Relaxed structures from a DFT study of these cases:
- bis(2,4-dimethylpentadienyl)ruthenium adsorbed on a full inhibitor layer of bis(dimethylamino)dimethylsilane (bound by SiMe2(NMe2)2 + H* → SiC4H12N* + C2H7N; 2.1 per nm²) on amorphous SiO2 with 4.1 OH per nm²
- the reaction O-H* + Ru(dmpd)2 → O-Ru(dmpd)* + Hdmpd (Ru(dmpd)2 = bis(2,4-dimethylpentadienyl)ruthenium) at a full inhibitor layer of bis(dimethylamino)dimethylsilane (bound by SiMe2(NMe2)2 + H* → SiC4H12N* + C2H7N; 2.1 per nm²) on amorphous SiO2 with 4.1 OH per nm²
- the reaction O-[C4H12NSi]* + Ru(dmpd)2 → O-Ru(dmpd)* + [C4H12NSi]dmpd (Ru(dmpd)2 = bis(2,4-dimethylpentadienyl)ruthenium) at a full inhibitor layer of bis(dimethylamino)dimethylsilane (bound by SiMe2(NMe2)2 + H* → SiC4H12N* + C2H7N; 2.1 per nm²) on amorphous SiO2 with 4.1 OH per nm²
- bis(2,4-dimethylpentadienyl)ruthenium adsorbed on a full inhibitor layer of bis(dimethylamino)dimethylsilane (bound by SiMe2(NMe2)2 + H* → SiC4H12N* + C2H7N; 2.1 per nm²), less one molecule per cell, on amorphous SiO2 with 4.1 OH per nm²
- the reaction O-H* + Ru(dmpd)2 → O-Ru(dmpd)* + Hdmpd (Ru(dmpd)2 = bis(2,4-dimethylpentadienyl)ruthenium) at a full inhibitor layer of bis(dimethylamino)dimethylsilane (bound by SiMe2(NMe2)2 + H* → SiC4H12N* + C2H7N; 2.1 per nm²), less one molecule per cell, on amorphous SiO2 with 4.1 OH per nm²
- the reaction O-[C4H12NSi]* + Ru(dmpd)2 → O-Ru(dmpd)* + [C4H12NSi]dmpd (Ru(dmpd)2 = bis(2,4-dimethylpentadienyl)ruthenium) at a full inhibitor layer of bis(dimethylamino)dimethylsilane (bound by SiMe2(NMe2)2 + H* → SiC4H12N* + C2H7N; 2.1 per nm²), less one molecule per cell, on amorphous SiO2 with 4.1 OH per nm²

They can include metastable forms and reference structures, such as a clean host or a free molecule. Learned potentials proposed many of the starting structures, and made any amorphous part.

A slab (C22H56N2O60RuSi31), relaxed in r2SCAN+rVV10 with the first 34 atoms held:
172
Lattice="12.0481 0 0 -0.1842 12.0409 0 0 0 30" pbc="T T F"
H 6.495 8.504 6
H 1.397 2.37 6.221
H 5.891 4.253 6.189
H 11.44 11.547 6.236
O 0.269 11.591 6.618
O 0.771 2.226 6.933
O 8.161 3.645 7.092
H 10.633 4.226 7.212
Si 6.606 3.958 7.436
Si 6.571 8.685 7.449
Si 0.771 0.764 7.654
O 7.192 10.182 7.744
H 2.94 4.14 7.884
Si 9.444 3.98 8.027
O 5.941 2.668 8.148
O 7.549 7.546 8.092
O 5.076 8.57 8.086
O 2.237 0.405 8.21
O 6.488 5.182 8.481
O 9.145 0.083 8.704
O 11.695 0.874 8.784
O 9.067 5.368 8.81
O 3.884 10.753 8.875
O 9.703 2.679 8.951
Si 7.654 6.183 8.968
Si 7.948 10.878 9.001
Si 3.326 0.06 9.346
Si 10.2 1.178 9.301
Si 4.285 9.267 9.312
O 8.806 9.659 9.647
O 2.968 8.441 9.835
O 6.863 11.426 10.101
O 5.329 9.28 10.562
O 2.308 11.819 10.685
Si 3.021 4.297 9.331
O 3.019 5.892 9.47
O 4.473 1.163 9.661
Si 5.366 2.512 9.663
O 4.39 3.746 9.992
O 1.812 3.592 10.151
O 7.315 6.457 10.523
Si 2.851 7.024 10.579
O 6.555 2.62 10.775
O 10.34 1.075 10.898
Si 9.188 9.483 11.224
O 1.406 6.796 11.283
O 11.737 3.258 11.534
O 10.655 10.038 11.527
O 4.131 7.036 11.589
Si 1.307 3.312 11.667
O 9.01 7.969 11.735
Si 7.09 11.489 11.706
O 9.06 3.159 11.831
Si 10.484 2.322 11.917
Si 4.967 8.404 11.921
O 7.969 0.854 12.035
Si 7.598 2.416 11.997
Si 7.664 7.091 11.963
Si 2.002 0.285 12.139
O 8.143 10.345 12.11
O 1.964 1.922 12.218
O 0.314 11.818 12.361
O 6.407 7.974 12.514
O 1.694 4.579 12.636
Si 1.165 6.126 12.746
O 5.843 11.357 12.724
Si 11.406 10.62 12.838
O 3.986 9.265 12.866
O 7.963 5.969 13.064
O 11.701 6.132 13.341
O 2.741 11.615 13.268
O 10.758 1.812 13.403
O 0.231 9.362 13.358
O 7.058 2.776 13.477
H 9.318 3.863 13.548
O 1.93 7.18 13.734
O 10.362 11.262 13.922
Si 3.361 10.281 13.966
O 9.322 4.212 14.45
Si 1.135 8.475 14.373
H 7.968 10.355 14.415
Si 5.943 11.323 14.379
Si 10.304 0.738 14.533
Si 8.586 5.655 14.525
O 8.738 1.056 14.81
O 6.207 0.78 14.95
Si 7.355 1.916 14.861
H 4.794 6.236 14.855
Si 11.303 6.468 14.91
O 9.712 6.761 14.941
O 2.277 9.493 14.889
O 7.126 10.342 14.881
O 4.555 10.728 14.94
H 5.376 7.89 15.041
H 1.344 2.699 15.181
H 2.455 4.056 15.385
O 0.079 7.8 15.405
C 5.047 7.005 15.591
O 7.456 5.571 15.659
O 11.202 0.882 15.846
C 1.803 3.361 15.92
O 11.691 5.241 15.853
H 7.313 3.802 16.053
H 4.142 7.276 16.136
O 7.199 2.842 16.159
H 11.22 1.762 16.324
H 2.434 2.747 16.567
Si 6.44 6.442 16.683
H 7.62 8.592 16.702
Si 0.49 4.27 16.859
H 4.076 4.902 16.93
H 4.665 9.482 17.022
H 9.666 4.238 17.074
H 2.123 11.867 17.084
H 1.084 10.382 17.235
C 7.518 7.767 17.411
H 5.776 11.536 17.411
H 3.952 0.471 17.492
N 11.387 3.091 17.461
H 4.995 3.497 17.497
H 8.521 7.386 17.618
C 4.712 4.533 17.734
C 10.056 3.567 17.838
H 1.829 6.108 17.843
C 3.042 0.003 17.858
H 9.368 2.721 17.918
N 5.87 5.389 17.901
H 0.827 8.808 18.081
C 4.535 9.257 18.075
H 0.863 1.827 18.181
C 1.152 5.342 18.23
C 1.152 9.842 18.167
H 4.508 8.199 18.293
H 7.095 8.169 18.332
H 7.112 10.803 18.278
C 6.108 11.222 18.4
C 11.935 2.201 18.488
H 11.285 1.331 18.614
H 4.116 4.519 18.655
H 0.332 5.859 18.736
H 7.094 3.938 18.842
H 10.064 4.093 18.804
H 6.366 0.063 19.039
H 1.698 4.765 18.979
C 6.718 4.959 18.997
C 5.193 10.168 18.963
H 7.574 5.626 19.107
C 2.648 0.355 19.179
Ru 3.012 10.303 19.188
C 0.831 10.466 19.416
H -0.013 2.7 19.464
H 4.398 1.521 19.601
H 2.89 2.415 19.724
H 3.658 7.687 19.816
C 1.409 11.692 19.842
C 3.361 1.447 19.931
H 6.16 4.971 19.942
H 10.967 9.981 20.221
H 0.068 8.652 20.273
C 3.141 8.462 20.364
C -0.032 9.729 20.405
C 4.906 10.215 20.353
H 2.259 8.103 20.889
H 5.371 11.025 20.911
H 1.183 12.001 20.861
H 3.343 1.288 21.011
C 3.858 9.505 21.019
H 0.2 9.982 21.441
C 3.486 9.939 22.412
H 2.423 9.773 22.59
H 3.71 10.991 22.591
H 4.034 9.344 23.149

A slab (C22H56N2O60RuSi31), relaxed in r2SCAN+rVV10 with the first 34 atoms held:
172
Lattice="12.0481 0 0 -0.1842 12.0409 0 0 0 30" pbc="T T F"
H 6.495 8.504 6
H 1.397 2.37 6.221
H 5.891 4.253 6.189
H 11.44 11.547 6.236
O 0.269 11.591 6.618
O 0.771 2.226 6.933
O 8.161 3.645 7.092
H 10.633 4.226 7.212
Si 6.606 3.958 7.436
Si 6.571 8.685 7.449
Si 0.771 0.764 7.654
O 7.192 10.182 7.744
H 2.94 4.14 7.884
Si 9.444 3.98 8.027
O 5.941 2.668 8.148
O 7.549 7.546 8.092
O 5.076 8.57 8.086
O 2.237 0.405 8.21
O 6.488 5.182 8.481
O 9.145 0.083 8.704
O 11.695 0.874 8.784
O 9.067 5.368 8.81
O 3.884 10.753 8.875
O 9.703 2.679 8.951
Si 7.654 6.183 8.968
Si 7.948 10.878 9.001
Si 3.326 0.06 9.346
Si 10.2 1.178 9.301
Si 4.285 9.267 9.312
O 8.806 9.659 9.647
O 2.968 8.441 9.835
O 6.863 11.426 10.101
O 5.329 9.28 10.562
O 2.308 11.819 10.685
Si 3.022 4.296 9.331
O 3.019 5.891 9.471
O 4.473 1.163 9.661
Si 5.366 2.512 9.663
O 4.391 3.746 9.992
O 1.814 3.589 10.149
O 7.315 6.457 10.522
Si 2.852 7.024 10.579
O 6.556 2.618 10.775
O 10.342 1.077 10.898
Si 9.187 9.484 11.224
O 1.406 6.796 11.282
O 11.739 3.261 11.533
O 10.653 10.04 11.528
O 4.131 7.037 11.589
Si 1.309 3.311 11.665
O 9.01 7.969 11.734
Si 7.09 11.491 11.707
O 9.061 3.161 11.829
Si 10.485 2.325 11.916
Si 4.969 8.404 11.921
O 7.973 0.854 12.035
Si 7.6 2.416 11.996
Si 7.665 7.09 11.962
Si 2.001 0.284 12.14
O 8.14 10.343 12.11
O 1.963 1.921 12.218
O 0.314 11.817 12.363
O 6.408 7.972 12.514
O 1.699 4.579 12.633
Si 1.169 6.125 12.745
O 5.843 11.363 12.726
Si 11.403 10.621 12.839
O 3.99 9.265 12.868
O 7.966 5.966 13.061
O 11.706 6.127 13.344
O 2.741 11.614 13.267
O 10.757 1.816 13.402
O 0.224 9.361 13.363
O 7.06 2.776 13.476
H 9.317 3.861 13.556
O 1.932 7.182 13.732
O 10.355 11.265 13.918
Si 3.364 10.281 13.967
Si 1.135 8.475 14.372
H 7.971 10.368 14.424
Si 5.943 11.329 14.382
Si 10.306 0.742 14.534
O 9.313 4.211 14.457
Si 8.586 5.659 14.524
O 8.743 1.068 14.821
Si 7.357 1.924 14.864
Si 11.306 6.465 14.911
O 9.716 6.762 14.934
O 2.279 9.492 14.887
O 7.124 10.346 14.883
O 4.555 10.734 14.941
O 6.211 0.785 14.954
H 4.768 6.416 14.998
H 5.516 8.01 15.099
H 1.432 2.756 15.177
H 2.499 4.144 15.412
O 0.085 7.794 15.408
O 7.453 5.591 15.658
C 5.136 7.175 15.693
O 11.216 0.876 15.839
C 1.858 3.425 15.93
O 11.686 5.237 15.857
H 7.296 3.815 16.049
O 7.189 2.855 16.158
H 11.259 1.758 16.316
H 4.295 7.548 16.28
H 2.498 2.824 16.581
Si 6.529 6.513 16.726
H 7.865 8.57 16.71
Si 0.509 4.285 16.862
H 4.092 5.102 17.03
H 2.662 0.036 17.103
H 9.685 4.165 17.069
H 5.065 9.719 17.114
H 1.472 10.566 17.208
C 7.71 7.762 17.429
N 11.439 3.069 17.451
H 4.969 3.641 17.521
H 6.139 11.773 17.509
H 4.264 0.731 17.585
H 8.685 7.311 17.629
C 10.094 3.503 17.83
C 4.739 4.68 17.798
C 3.355 0.23 17.91
H 9.431 2.636 17.905
H 1.783 6.158 17.859
N 5.938 5.481 17.954
H 1.218 8.975 18.023
C 1.512 10.016 18.135
H 0.959 1.857 18.168
C 1.131 5.368 18.243
C 4.905 9.502 18.164
H 7.331 8.206 18.35
H 4.879 8.446 18.388
C -0.034 2.188 18.472
H 7.446 11.112 18.474
C 6.423 11.499 18.525
H 11.398 1.292 18.584
H 4.175 4.66 18.739
H 7.137 3.952 18.804
H 10.086 4.023 18.8
H 0.294 5.854 18.752
H 1.698 4.805 18.988
C 6.8 4.979 19.007
H 6.614 0.359 19.141
H 7.681 5.612 19.118
C 5.514 10.428 19.067
C 2.899 0.553 19.219
Ru 3.324 10.519 19.232
C 1.132 10.613 19.378
H 0.041 2.68 19.453
H 4.584 1.792 19.706
H 3.03 2.605 19.825
C 1.661 11.849 19.838
H 4.016 7.916 19.891
C 3.546 1.656 20.013
H 6.268 4.973 19.967
H 11.256 10.078 20.124
H 0.378 8.767 20.176
C 0.257 9.84 20.328
C 3.464 8.681 20.419
C 5.183 10.479 20.448
H 1.575 0.099 20.851
H 2.576 8.304 20.92
H 5.612 11.302 21.014
H 3.516 1.465 21.087
C 4.134 9.746 21.088
H 0.458 10.074 21.375
C 3.71 10.179 22.466
H 2.648 9.979 22.618
H 3.894 11.241 22.639
H 4.258 9.611 23.224

A slab (C8H34N2O60Si31), relaxed in r2SCAN+rVV10 with the first 34 atoms held:
135
Lattice="12.0481 0 0 -0.1842 12.0409 0 0 0 27.5" pbc="T T F"
H 6.495 8.504 6
H 1.397 2.37 6.221
H 5.891 4.253 6.189
H 11.44 11.547 6.235
O 0.269 11.591 6.618
O 0.771 2.226 6.933
O 8.161 3.645 7.092
H 10.633 4.226 7.212
Si 6.606 3.958 7.436
Si 6.571 8.685 7.449
Si 0.771 0.764 7.654
O 7.192 10.182 7.743
H 2.94 4.14 7.884
Si 9.444 3.98 8.027
O 5.941 2.668 8.148
O 7.549 7.546 8.092
O 5.076 8.57 8.086
O 2.237 0.405 8.21
O 6.488 5.182 8.481
O 9.145 0.083 8.704
O 11.695 0.874 8.784
O 9.067 5.368 8.81
O 3.884 10.753 8.875
O 9.703 2.679 8.951
Si 7.654 6.183 8.968
Si 7.948 10.878 9
Si 3.326 0.06 9.347
Si 10.2 1.178 9.301
Si 4.285 9.267 9.312
O 8.806 9.659 9.647
O 2.968 8.441 9.835
O 6.863 11.426 10.101
O 5.329 9.28 10.562
O 2.308 11.819 10.685
Si 3.022 4.295 9.33
O 3.017 5.889 9.471
O 4.473 1.163 9.661
Si 5.367 2.512 9.663
O 4.392 3.746 9.992
O 1.814 3.583 10.145
O 7.315 6.456 10.523
Si 2.85 7.024 10.577
O 6.557 2.618 10.776
O 10.341 1.078 10.899
Si 9.188 9.484 11.222
O 1.402 6.797 11.277
O 11.738 3.261 11.529
O 10.657 10.036 11.523
O 4.129 7.036 11.588
Si 1.308 3.308 11.661
O 9.01 7.97 11.732
Si 7.088 11.489 11.708
O 9.06 3.16 11.835
Si 10.484 2.326 11.917
Si 4.968 8.403 11.92
O 7.971 0.852 12.036
Si 7.599 2.415 11.998
Si 7.665 7.091 11.962
Si 2.004 0.281 12.141
O 8.141 10.343 12.109
O 1.962 1.919 12.218
O 0.317 11.812 12.363
O 6.406 7.97 12.516
O 1.699 4.579 12.625
Si 1.166 6.123 12.739
O 5.844 11.358 12.729
Si 11.403 10.618 12.836
O 3.99 9.262 12.87
O 7.973 5.972 13.063
O 11.706 6.122 13.344
O 2.745 11.611 13.267
O 10.764 1.819 13.404
O 0.221 9.357 13.365
O 7.059 2.773 13.477
H 9.302 3.864 13.579
O 1.933 7.179 13.725
O 10.35 11.264 13.906
Si 3.367 10.28 13.97
Si 1.137 8.471 14.368
H 7.958 10.335 14.369
Si 5.947 11.321 14.388
Si 10.312 0.739 14.531
O 9.296 4.221 14.478
Si 8.58 5.676 14.534
O 8.753 1.078 14.823
Si 7.36 1.921 14.865
Si 11.311 6.457 14.914
O 9.724 6.764 14.946
O 2.279 9.488 14.887
O 7.137 10.34 14.872
O 4.558 10.725 14.948
O 6.221 0.777 14.956
H 1.484 2.82 15.066
H 5.431 7.95 15.148
H 4.569 6.413 15.217
H 2.53 4.217 15.324
O 0.095 7.785 15.409
O 7.437 5.636 15.657
O 11.234 0.852 15.828
C 1.913 3.472 15.831
C 5.065 7.173 15.825
O 11.691 5.224 15.856
H 7.292 3.817 16.043
O 7.194 2.859 16.155
H 11.328 1.733 16.302
H 2.579 2.867 16.45
H 4.322 7.635 16.479
H 7.825 8.565 16.669
Si 0.57 4.279 16.818
Si 6.515 6.501 16.766
H 9.751 4.027 17.033
H 4.138 5.007 17.147
N 11.555 3.021 17.425
C 7.615 7.828 17.447
H 5.068 3.566 17.595
C 10.195 3.406 17.809
H 1.843 6.15 17.806
H 8.573 7.44 17.799
H 9.574 2.512 17.914
C 4.825 4.597 17.886
N 6.013 5.423 17.991
H 1.127 1.885 18.161
C 1.211 5.348 18.197
H 7.131 8.351 18.275
C 0.116 2.171 18.454
H 11.581 1.254 18.566
H 0.383 5.817 18.735
H 7.277 3.905 18.761
H 10.173 3.95 18.764
H 4.301 4.564 18.849
H 1.804 4.782 18.917
C 6.94 4.925 18.99
H 7.819 5.569 19.055
H 0.161 2.673 19.43
H 6.466 4.907 19.979

A slab (C8H34N2O60Si31), relaxed in r2SCAN+rVV10 with the first 34 atoms held:
135
Lattice="12.0481 0 0 -0.1842 12.0409 0 0 0 27.5" pbc="T T F"
H 6.495 8.504 6
H 1.397 2.37 6.221
H 5.891 4.253 6.189
H 11.44 11.547 6.235
O 0.269 11.591 6.618
O 0.771 2.226 6.933
O 8.161 3.645 7.092
H 10.633 4.226 7.212
Si 6.606 3.958 7.436
Si 6.571 8.685 7.449
Si 0.771 0.764 7.654
O 7.192 10.182 7.743
H 2.94 4.14 7.884
Si 9.444 3.98 8.027
O 5.941 2.668 8.148
O 7.549 7.546 8.092
O 5.076 8.57 8.086
O 2.237 0.405 8.21
O 6.488 5.182 8.481
O 9.145 0.083 8.704
O 11.695 0.874 8.784
O 9.067 5.368 8.81
O 3.884 10.753 8.875
O 9.703 2.679 8.951
Si 7.654 6.183 8.968
Si 7.948 10.878 9
Si 3.326 0.06 9.347
Si 10.2 1.178 9.301
Si 4.285 9.267 9.312
O 8.806 9.659 9.647
O 2.968 8.441 9.835
O 6.863 11.426 10.101
O 5.329 9.28 10.562
O 2.308 11.819 10.685
Si 3.018 4.295 9.33
O 3.01 5.889 9.471
O 4.473 1.164 9.662
Si 5.365 2.515 9.663
O 4.388 3.748 9.991
O 1.811 3.581 10.144
O 7.318 6.455 10.525
Si 2.847 7.024 10.578
O 6.557 2.634 10.772
O 10.342 1.075 10.899
Si 9.186 9.486 11.224
O 1.401 6.801 11.282
O 11.742 3.254 11.54
O 10.658 10.032 11.522
O 4.13 7.036 11.585
Si 1.312 3.306 11.663
O 9.008 7.972 11.736
Si 7.086 11.493 11.707
O 9.068 3.159 11.839
Si 10.489 2.317 11.924
Si 4.967 8.403 11.92
O 7.964 0.86 12.022
Si 7.601 2.423 11.992
Si 7.666 7.09 11.965
Si 2.004 0.28 12.141
O 8.143 10.351 12.109
O 1.97 1.917 12.217
O 0.315 11.814 12.357
O 6.403 7.964 12.518
O 1.703 4.579 12.622
Si 1.164 6.121 12.742
O 5.838 11.365 12.725
Si 11.412 10.611 12.831
O 3.992 9.257 12.877
O 7.968 5.972 13.07
O 11.703 6.119 13.345
O 2.738 11.603 13.268
O 10.769 1.803 13.409
O 0.24 9.354 13.352
O 7.063 2.787 13.472
H 9.305 3.863 13.571
O 1.933 7.172 13.732
H 5.015 5.632 13.789
O 10.368 11.247 13.915
Si 3.365 10.276 13.973
Si 1.136 8.466 14.37
H 7.983 10.418 14.42
Si 5.936 11.343 14.386
Si 10.297 0.719 14.526
O 9.311 4.215 14.471
Si 8.573 5.662 14.542
H 4.812 4.122 14.673
O 8.725 1.026 14.757
Si 7.363 1.91 14.845
C 4.738 5.207 14.758
O 6.184 0.809 14.938
H 0.984 2.634 14.879
H 3.695 5.479 14.933
Si 11.308 6.448 14.918
O 2.282 9.479 14.893
O 7.139 10.392 14.882
O 4.553 10.736 14.946
O 9.718 6.742 14.966
H 2.362 3.706 15.146
H 6.005 8.226 15.289
O 0.083 7.786 15.402
C 1.597 3.113 15.647
O 7.432 5.601 15.667
O 11.156 0.855 15.864
O 11.713 5.221 15.855
H 7.485 3.756 16.101
Si 5.829 5.906 16.084
H 2.102 2.318 16.2
O 7.265 2.815 16.162
C 5.67 7.742 16.208
H 11.169 1.731 16.355
H 4.629 8.027 16.377
Si 0.518 4.143 16.743
H 4.157 3.705 16.932
H 6.266 8.167 17.017
H 9.709 4.263 17.102
N 11.39 3.056 17.466
N 5.55 5.135 17.582
H 2.24 5.71 17.584
C 4.81 3.904 17.781
H 5.475 3.042 17.904
C 10.096 3.603 17.875
H 9.377 2.791 18.014
C 1.445 5.107 18.032
H 0.859 1.789 18.211
C 11.94 2.191 18.516
H 6.959 6.374 18.534
H 0.768 5.788 18.554
H 11.27 1.344 18.685
H 4.183 3.985 18.677
C 6.4 5.454 18.713
H 10.165 4.165 18.817
H 1.911 4.458 18.775
H 7.128 4.652 18.908
H 0.018 2.727 19.466
H 5.806 5.592 19.625

A slab (C22H56N2O60RuSi31), relaxed in r2SCAN+rVV10 with the first 34 atoms held:
172
Lattice="12.0481 0 0 -0.1842 12.0409 0 0 0 30" pbc="T T F"
H 6.495 8.504 6
H 1.397 2.37 6.221
H 5.891 4.253 6.189
H 11.44 11.547 6.236
O 0.269 11.591 6.618
O 0.771 2.226 6.933
O 8.161 3.645 7.092
H 10.633 4.226 7.212
Si 6.606 3.958 7.436
Si 6.571 8.685 7.449
Si 0.771 0.764 7.654
O 7.192 10.182 7.744
H 2.94 4.14 7.884
Si 9.444 3.98 8.027
O 5.941 2.668 8.148
O 7.549 7.546 8.092
O 5.076 8.57 8.086
O 2.237 0.405 8.21
O 6.488 5.182 8.481
O 9.145 0.083 8.704
O 11.695 0.874 8.784
O 9.067 5.368 8.81
O 3.884 10.753 8.875
O 9.703 2.679 8.951
Si 7.654 6.183 8.968
Si 7.948 10.878 9.001
Si 3.326 0.06 9.346
Si 10.2 1.178 9.301
Si 4.285 9.267 9.312
O 8.806 9.659 9.647
O 2.968 8.441 9.835
O 6.863 11.426 10.101
O 5.329 9.28 10.562
O 2.308 11.819 10.685
Si 3.019 4.296 9.333
O 3.032 5.893 9.46
O 4.477 1.161 9.663
Si 5.369 2.513 9.662
O 4.385 3.739 9.995
O 1.806 3.61 10.162
O 7.317 6.46 10.522
Si 2.847 7.02 10.57
O 6.576 2.641 10.752
O 10.336 1.073 10.904
Si 9.175 9.492 11.228
O 1.395 6.778 11.257
O 10.642 10.057 11.512
O 11.753 3.212 11.573
O 4.123 7.035 11.588
Si 1.317 3.306 11.681
O 9.005 7.977 11.746
Si 7.079 11.503 11.704
O 9.086 3.152 11.862
Si 4.97 8.398 11.913
O 7.962 0.865 12.015
Si 10.493 2.285 11.972
Si 7.613 2.432 11.98
Si 7.667 7.085 11.964
Si 2 0.3 12.132
O 8.12 10.346 12.113
O 2.02 1.934 12.221
O 0.289 11.892 12.314
O 6.402 7.958 12.519
O 1.681 4.581 12.651
Si 1.134 6.119 12.723
O 5.816 11.391 12.707
Si 11.4 10.68 12.798
O 4.005 9.268 12.862
O 7.953 5.951 13.058
O 11.664 6.142 13.309
O 0.302 9.452 13.281
O 2.7 11.592 13.268
O 7.032 2.8 13.441
O 10.751 1.807 13.476
H 9.361 3.85 13.689
O 1.896 7.183 13.702
H 5.023 5.514 13.78
O 10.36 11.282 13.894
Si 3.364 10.275 13.953
Si 1.129 8.508 14.305
H 7.919 10.406 14.325
Si 5.903 11.376 14.363
Si 8.537 5.69 14.549
Si 10.273 0.734 14.627
O 9.253 4.233 14.569
O 8.665 1.037 14.741
H 4.938 4.027 14.715
Si 7.317 1.93 14.817
C 4.766 5.103 14.761
O 6.127 0.837 14.925
H 3.699 5.277 14.91
Si 11.265 6.529 14.868
O 9.674 6.8 14.914
O 2.319 9.438 14.874
O 7.112 10.424 14.852
O 4.531 10.759 14.939
H 5.839 8.204 15.129
O 0.008 7.9 15.304
H 2.147 3.544 15.462
O 7.407 5.704 15.682
H -0.064 10.483 15.677
H 10.324 9.824 15.802
O 11.711 5.372 15.873
O 10.997 0.9 16.009
H 0.754 2.646 16.09
O 7.132 2.857 16.115
H 7.555 3.724 16.113
Si 5.791 5.935 16.062
C 5.548 7.77 16.087
H 2.515 6.599 16.204
H 1.292 11.556 16.242
H 4.503 8.031 16.274
C 1.55 3.349 16.358
H 8.71 10.214 16.536
C 0.483 10.885 16.51
C 9.777 10.094 16.691
H 6.16 8.27 16.842
H 9.726 2.48 17.036
H 4.428 3.589 16.969
Si 0.81 4.933 16.968
H 2.202 2.864 17.086
H 7.787 0.225 17.229
C 2.056 6.312 17.151
N 5.515 5.261 17.612
H 1.561 7.198 17.561
C 0.6 10.219 17.745
Ru 10.96 11.668 17.73
H 2.869 6.031 17.826
C 4.88 3.989 17.874
H 10.283 5.79 17.893
H 2.586 9.549 17.998
C 10.164 9.604 17.954
H 11.894 2.131 18.11
C 9.492 2.389 18.099
H 5.598 3.243 18.24
C 7.962 0.386 18.295
H 8.538 2.896 18.269
C 11.521 9.634 18.393
H 2.38 11.245 18.387
C 9.332 0.957 18.536
N -0.044 4.734 18.462
H 6.66 6.753 18.548
C 1.91 10.264 18.477
H 7.191 1.087 18.631
C 0.216 1.26 18.624
H 4.091 4.1 18.634
H 1.299 1.201 18.69
H 10.261 2.913 18.658
H 8.157 9.488 18.719
C 10.895 5.612 18.779
C 6.193 5.793 18.775
H 9.076 7.994 18.791
H 7.634 11.477 18.808
C 9.144 9.079 18.926
H 6.981 5.113 19.133
H 11.226 6.589 19.175
H 1.59 3.777 19.368
H 11.697 9.296 19.412
C 10.128 0.389 19.539
H 10.254 5.151 19.541
H 1.819 9.998 19.529
C 11.545 0.59 19.647
C 0.737 4.403 19.637
H 5.49 5.95 19.605
H 9.405 9.268 19.969
H 1.121 5.299 20.154
H 9.517 11.668 20.188
H 0.132 3.836 20.356
H 1.073 11.826 20.592
C 0.026 12.02 20.819
H 11.603 11.097 21.162
H 0.187 0.689 21.652
